Relaxed structures from a DFT study of MoCp(CO)(NO) adsorbed on Mo(321)

They can include metastable forms and reference structures, such as a clean host or a free molecule. Learned potentials proposed many of the starting structures, and made any amorphous part.

A slab (C6H5Mo100NO2), relaxed in rev-vdW-DF2 with the first 45 atoms held:
114
Lattice="13.6343 0 0 -5.9991 12.2436 0 0 0 25" pbc="T T F"
Mo 0 0 6
Mo 2.363 1.36 6
Mo 4.727 2.721 6
Mo 7.09 4.081 6
Mo 9.453 5.442 6
Mo -1.818 6.802 6
Mo 0.545 8.162 6
Mo 2.909 9.523 6
Mo 5.272 10.883 6
Mo 9.271 0.291 6.841
Mo 11.635 1.652 6.841
Mo 0.364 3.012 6.841
Mo 2.727 4.373 6.841
Mo 5.09 5.733 6.841
Mo 7.453 7.093 6.841
Mo -3.818 8.454 6.841
Mo -1.454 9.814 6.841
Mo 0.909 11.175 6.841
Mo 4.908 0.583 7.683
Mo 7.272 1.943 7.683
Mo 9.635 3.304 7.683
Mo -1.636 4.664 7.683
Mo 0.727 6.025 7.683
Mo 3.09 7.385 7.683
Mo 5.454 8.745 7.683
Mo 7.817 10.106 7.683
Mo -3.454 11.466 7.683
Mo 0.545 0.875 8.525
Mo 2.909 2.235 8.525
Mo 5.272 3.595 8.525
Mo 7.635 4.956 8.525
Mo 9.998 6.316 8.525
Mo -1.272 7.677 8.525
Mo 1.091 9.037 8.525
Mo 3.454 10.397 8.525
Mo 5.817 11.758 8.525
Mo 9.817 1.166 9.366
Mo 12.18 2.526 9.366
Mo 0.909 3.887 9.366
Mo 3.272 5.247 9.366
Mo 5.636 6.608 9.366
Mo 7.999 7.968 9.366
Mo -3.272 9.328 9.366
Mo -0.909 10.689 9.366
Mo 1.454 12.049 9.366
Mo 3.107 0.109 10.212
Mo 5.458 1.476 10.218
Mo 7.825 2.842 10.213
Mo 10.192 4.192 10.225
Mo -1.084 5.545 10.227
Mo 1.28 6.911 10.22
Mo 3.639 8.273 10.218
Mo 5.999 9.642 10.217
Mo -5.27 10.984 10.184
Mo 3.5 3.147 11.043
Mo 12.381 0.412 11.062
Mo 1.1 1.781 11.076
Mo 5.856 4.504 11.066
Mo 8.221 5.868 11.077
Mo -3.052 7.221 11.084
Mo -0.69 8.564 11.078
Mo 1.655 9.939 11.063
Mo 4.014 11.293 11.066
Mo 8.003 0.719 11.896
Mo 10.372 2.032 11.891
Mo 1.46 4.818 11.907
Mo 3.842 6.149 11.913
Mo 6.19 7.509 11.898
Mo 8.564 8.863 11.9
Mo -2.681 10.205 11.883
Mo -0.349 11.58 11.915
Mo -0.904 3.413 11.955
Mo 6.529 10.526 12.721
Mo -4.681 11.847 12.657
Mo 3.662 0.992 12.83
Mo 6.003 2.356 12.764
Mo 8.403 3.707 12.773
Mo 10.755 5.051 12.759
Mo -0.562 6.409 12.811
Mo 1.795 7.78 12.778
Mo 4.17 9.149 12.756
Mo 1.764 2.656 13.449
Mo 4.027 4.003 13.483
Mo 6.365 5.349 13.486
Mo 8.696 6.745 13.487
Mo -2.537 8.097 13.505
Mo -0.169 9.384 13.504
Mo 2.136 10.751 13.489
Mo 4.433 12.176 13.473
Mo 12.9 1.129 13.681
Mo 6.213 0.145 14.231
Mo 1.99 5.59 14.219
Mo 4.405 7.005 14.246
Mo 6.62 8.323 14.248
Mo -4.565 9.783 14.242
Mo 8.513 1.556 14.261
Mo -2.162 11.157 14.3
Mo 10.792 2.872 14.374
Mo -0.308 4.056 14.397
C 7.604 11.464 14.574
N 0.49 2.181 14.935
O 7.156 10.272 15.165
Mo 1.559 0.411 15.268
O -1.79 3.68 15.692
H -1.875 11.27 16.512
C -2.827 11.839 16.666
H 3.891 1.734 16.758
C 3.102 1.011 16.952
H -4.323 10.199 17.079
C -4.083 11.262 17.077
C 1.072 0.07 17.542
C 1.814 1.286 17.47
H 1.425 2.274 17.705
H -5.951 12.208 17.89

A slab (C6H5Mo100NO2), relaxed in rev-vdW-DF2 with the first 45 atoms held:
114
Lattice="13.6343 0 0 -5.9991 12.2436 0 0 0 25" pbc="T T F"
Mo 0 0 6
Mo 2.363 1.36 6
Mo 4.727 2.721 6
Mo 7.09 4.081 6
Mo 9.453 5.442 6
Mo -1.818 6.802 6
Mo 0.545 8.162 6
Mo 2.909 9.523 6
Mo 5.272 10.883 6
Mo 9.271 0.291 6.841
Mo 11.635 1.652 6.841
Mo 0.364 3.012 6.841
Mo 2.727 4.373 6.841
Mo 5.09 5.733 6.841
Mo 7.453 7.093 6.841
Mo -3.818 8.454 6.841
Mo -1.454 9.814 6.841
Mo 0.909 11.175 6.841
Mo 4.908 0.583 7.683
Mo 7.272 1.943 7.683
Mo 9.635 3.304 7.683
Mo -1.636 4.664 7.683
Mo 0.727 6.025 7.683
Mo 3.09 7.385 7.683
Mo 5.454 8.745 7.683
Mo 7.817 10.106 7.683
Mo -3.454 11.466 7.683
Mo 0.545 0.875 8.525
Mo 2.909 2.235 8.525
Mo 5.272 3.595 8.525
Mo 7.635 4.956 8.525
Mo 9.998 6.316 8.525
Mo -1.272 7.677 8.525
Mo 1.091 9.037 8.525
Mo 3.454 10.397 8.525
Mo 5.817 11.758 8.525
Mo 9.817 1.166 9.366
Mo 12.18 2.526 9.366
Mo 0.909 3.887 9.366
Mo 3.272 5.247 9.366
Mo 5.636 6.608 9.366
Mo 7.999 7.968 9.366
Mo -3.272 9.328 9.366
Mo -0.909 10.689 9.366
Mo 1.454 12.049 9.366
Mo 3.095 0.111 10.217
Mo 5.46 1.471 10.218
Mo 7.824 2.825 10.219
Mo 10.195 4.184 10.194
Mo -1.09 5.554 10.231
Mo 1.293 6.915 10.204
Mo 3.644 8.28 10.216
Mo 6.011 9.638 10.22
Mo -5.271 11.007 10.226
Mo 8.193 5.827 10.997
Mo 12.39 0.428 11.078
Mo 1.121 1.782 11.093
Mo 3.485 3.143 11.056
Mo 5.837 4.493 11.059
Mo -3.074 7.225 11.082
Mo -0.718 8.591 11.081
Mo 1.676 9.941 11.066
Mo 4.042 11.301 11.078
Mo 8.025 0.693 11.905
Mo 10.375 2.079 11.895
Mo -0.912 3.418 11.913
Mo 1.471 4.767 11.93
Mo 3.844 6.158 11.902
Mo 6.18 7.508 11.888
Mo 8.572 8.891 11.906
Mo -2.716 10.242 11.911
Mo -0.34 11.589 11.912
Mo 8.364 3.687 12.729
Mo -0.432 6.486 12.712
Mo 3.637 0.985 12.776
Mo 5.996 2.329 12.765
Mo 10.712 5.048 12.765
Mo 1.86 7.796 12.788
Mo 4.234 9.145 12.795
Mo 6.582 10.488 12.809
Mo -4.729 11.906 12.785
Mo 8.583 6.631 13.408
Mo 12.854 1.296 13.508
Mo 1.659 2.588 13.466
Mo 3.975 3.975 13.477
Mo 6.312 5.323 13.473
Mo -0.196 9.442 13.467
Mo 2.183 10.758 13.486
Mo 4.532 12.15 13.492
Mo -2.592 7.952 13.691
Mo 6.186 0.174 14.224
Mo 8.521 1.496 14.199
Mo -2.211 11.016 14.23
Mo 10.871 2.947 14.344
Mo -0.535 4.361 14.345
Mo 2.051 5.579 14.327
N -1.66 6.121 14.327
Mo 4.415 6.98 14.25
Mo 6.749 8.326 14.347
Mo -4.49 9.713 14.265
C 9.27 7.575 15.23
Mo 10.363 5.894 15.481
O 0.853 4.871 15.643
O 8.428 8.441 15.858
H 10.318 2.794 16.508
H 8 4.194 16.491
C 10.221 3.886 16.711
C 8.957 4.564 16.851
C 11.222 4.704 17.343
H -1.352 4.466 17.419
C 9.195 5.792 17.52
H 8.448 6.547 17.75
C 10.595 5.884 17.818
H -2.547 6.713 18.32

A slab (C6H5Mo100NO2), relaxed in rev-vdW-DF2 with the first 45 atoms held:
114
Lattice="13.6343 0 0 -5.9991 12.2436 0 0 0 25" pbc="T T F"
Mo 0 0 6
Mo 2.363 1.36 6
Mo 4.727 2.721 6
Mo 7.09 4.081 6
Mo 9.453 5.442 6
Mo -1.818 6.802 6
Mo 0.545 8.162 6
Mo 2.909 9.523 6
Mo 5.272 10.883 6
Mo 9.271 0.291 6.841
Mo 11.635 1.652 6.841
Mo 0.364 3.012 6.841
Mo 2.727 4.373 6.841
Mo 5.09 5.733 6.841
Mo 7.453 7.093 6.841
Mo -3.818 8.454 6.841
Mo -1.454 9.814 6.841
Mo 0.909 11.175 6.841
Mo 4.908 0.583 7.683
Mo 7.272 1.943 7.683
Mo 9.635 3.304 7.683
Mo -1.636 4.664 7.683
Mo 0.727 6.025 7.683
Mo 3.09 7.385 7.683
Mo 5.454 8.745 7.683
Mo 7.817 10.106 7.683
Mo -3.454 11.466 7.683
Mo 0.545 0.875 8.525
Mo 2.909 2.235 8.525
Mo 5.272 3.595 8.525
Mo 7.635 4.956 8.525
Mo 9.998 6.316 8.525
Mo -1.272 7.677 8.525
Mo 1.091 9.037 8.525
Mo 3.454 10.397 8.525
Mo 5.817 11.758 8.525
Mo 9.817 1.166 9.366
Mo 12.18 2.526 9.366
Mo 0.909 3.887 9.366
Mo 3.272 5.247 9.366
Mo 5.636 6.608 9.366
Mo 7.999 7.968 9.366
Mo -3.272 9.328 9.366
Mo -0.909 10.689 9.366
Mo 1.454 12.049 9.366
Mo 3.098 0.123 10.221
Mo 5.458 1.468 10.192
Mo 7.832 2.841 10.212
Mo 10.175 4.187 10.231
Mo -1.08 5.555 10.212
Mo 1.275 6.911 10.21
Mo 3.641 8.273 10.213
Mo 6.008 9.633 10.217
Mo -5.263 10.999 10.215
Mo 12.39 0.429 11.062
Mo 1.121 1.777 11.067
Mo 3.497 3.133 11.085
Mo 5.848 4.502 11.093
Mo 8.203 5.874 11.083
Mo -3.054 7.226 11.066
Mo -0.697 8.58 11.076
Mo 1.667 9.923 11.064
Mo 4.034 11.299 11.071
Mo 8.022 0.668 11.875
Mo -0.879 3.437 11.886
Mo 1.499 4.78 11.917
Mo 3.84 6.163 11.898
Mo 6.195 7.537 11.899
Mo 8.565 8.87 11.909
Mo -2.718 10.232 11.907
Mo -0.354 11.569 11.898
Mo 10.363 2.059 11.95
Mo 6.069 2.301 12.683
Mo 3.631 1.001 12.761
Mo 10.775 5.089 12.766
Mo -0.521 6.432 12.768
Mo 1.826 7.784 12.763
Mo 4.174 9.147 12.771
Mo 6.546 10.512 12.758
Mo -4.733 11.869 12.756
Mo 8.393 3.76 12.881
Mo 12.872 1.27 13.498
Mo 1.537 2.63 13.482
Mo 8.705 6.727 13.476
Mo -2.563 8.063 13.482
Mo -0.213 9.456 13.495
Mo 2.168 10.763 13.48
Mo 4.568 12.1 13.481
Mo 3.997 3.878 13.617
Mo 6.298 5.378 13.556
Mo -0.373 4.251 14.249
Mo 2.032 5.584 14.23
Mo 4.342 6.955 14.226
Mo 6.714 8.339 14.216
Mo -4.536 9.711 14.24
Mo -2.275 11.029 14.244
Mo 6.182 0.226 14.289
Mo 8.456 1.351 14.337
Mo 10.976 2.965 14.273
C 4.756 2.042 14.546
N 8.4 3.291 14.9
O 4.261 0.811 15.097
Mo 6.352 3.218 15.318
O 9.474 2.829 15.713
H 3.911 4.228 16.821
H 6.033 5.917 16.818
C 4.944 3.959 17.027
C 6.063 4.848 17.012
C 7.218 4.087 17.334
H 4.803 1.759 17.447
C 5.415 2.654 17.367
H 8.239 4.46 17.363
C 6.825 2.731 17.554
H 7.489 1.909 17.807

A slab (C6H5Mo100NO2), relaxed in rev-vdW-DF2 with the first 45 atoms held:
114
Lattice="13.6343 0 0 -5.9991 12.2436 0 0 0 25" pbc="T T F"
Mo 0 0 6
Mo 2.363 1.36 6
Mo 4.727 2.721 6
Mo 7.09 4.081 6
Mo 9.453 5.442 6
Mo -1.818 6.802 6
Mo 0.545 8.162 6
Mo 2.909 9.523 6
Mo 5.272 10.883 6
Mo 9.271 0.291 6.841
Mo 11.635 1.652 6.841
Mo 0.364 3.012 6.841
Mo 2.727 4.373 6.841
Mo 5.09 5.733 6.841
Mo 7.453 7.093 6.841
Mo -3.818 8.454 6.841
Mo -1.454 9.814 6.841
Mo 0.909 11.175 6.841
Mo 4.908 0.583 7.683
Mo 7.272 1.943 7.683
Mo 9.635 3.304 7.683
Mo -1.636 4.664 7.683
Mo 0.727 6.025 7.683
Mo 3.09 7.385 7.683
Mo 5.454 8.745 7.683
Mo 7.817 10.106 7.683
Mo -3.454 11.466 7.683
Mo 0.545 0.875 8.525
Mo 2.909 2.235 8.525
Mo 5.272 3.595 8.525
Mo 7.635 4.956 8.525
Mo 9.998 6.316 8.525
Mo -1.272 7.677 8.525
Mo 1.091 9.037 8.525
Mo 3.454 10.397 8.525
Mo 5.817 11.758 8.525
Mo 9.817 1.166 9.366
Mo 12.18 2.526 9.366
Mo 0.909 3.887 9.366
Mo 3.272 5.247 9.366
Mo 5.636 6.608 9.366
Mo 7.999 7.968 9.366
Mo -3.272 9.328 9.366
Mo -0.909 10.689 9.366
Mo 1.454 12.049 9.366
Mo 3.102 0.111 10.225
Mo 5.46 1.463 10.227
Mo 7.824 2.829 10.22
Mo 10.184 4.192 10.218
Mo -1.091 5.561 10.218
Mo 1.274 6.902 10.184
Mo 3.653 8.272 10.212
Mo 6.004 9.638 10.219
Mo -5.263 11.004 10.214
Mo 4.046 11.309 11.043
Mo 12.401 0.422 11.065
Mo 1.131 1.787 11.077
Mo 3.493 3.139 11.084
Mo 5.854 4.482 11.078
Mo 8.2 5.858 11.063
Mo -3.076 7.211 11.066
Mo -0.708 8.575 11.062
Mo 1.645 9.943 11.076
Mo 8.004 0.737 11.907
Mo 10.387 2.067 11.913
Mo -0.9 3.427 11.898
Mo 1.474 4.781 11.9
Mo 3.864 6.124 11.884
Mo 6.195 7.499 11.915
Mo 8.548 8.881 11.896
Mo -2.717 10.194 11.892
Mo -0.359 11.575 11.955
Mo -0.561 6.445 12.722
Mo 1.863 7.766 12.656
Mo 3.665 0.97 12.759
Mo 5.982 2.327 12.811
Mo 8.339 3.699 12.778
Mo 10.714 5.068 12.756
Mo 4.207 9.153 12.83
Mo 6.548 10.518 12.765
Mo -4.686 11.869 12.773
Mo 2.31 10.818 13.449
Mo 12.909 1.267 13.486
Mo 1.606 2.663 13.487
Mo 4.007 4.015 13.505
Mo 6.375 5.303 13.504
Mo 8.681 6.67 13.489
Mo -2.657 8.095 13.473
Mo 4.572 12.165 13.483
Mo -0.19 9.293 13.68
Mo 8.534 1.509 14.219
Mo 10.949 2.923 14.245
Mo -0.47 4.24 14.247
Mo 1.98 5.701 14.241
Mo 6.757 8.306 14.231
Mo 4.381 7.073 14.3
Mo -4.576 9.718 14.261
Mo -2.297 11.035 14.374
Mo 0.237 12.217 14.398
C 0.516 7.384 14.571
N 1.035 10.344 14.934
O 0.063 6.191 15.159
Mo 2.103 8.572 15.267
O -1.244 11.843 15.692
H 4.65 7.167 16.523
C 3.705 7.745 16.676
H 4.444 9.877 16.765
C 3.647 9.162 16.957
H 2.19 6.121 17.082
C 2.441 7.182 17.08
C 1.604 8.243 17.538
C 2.358 9.451 17.467
H 1.977 10.444 17.697
H 0.577 8.148 17.881
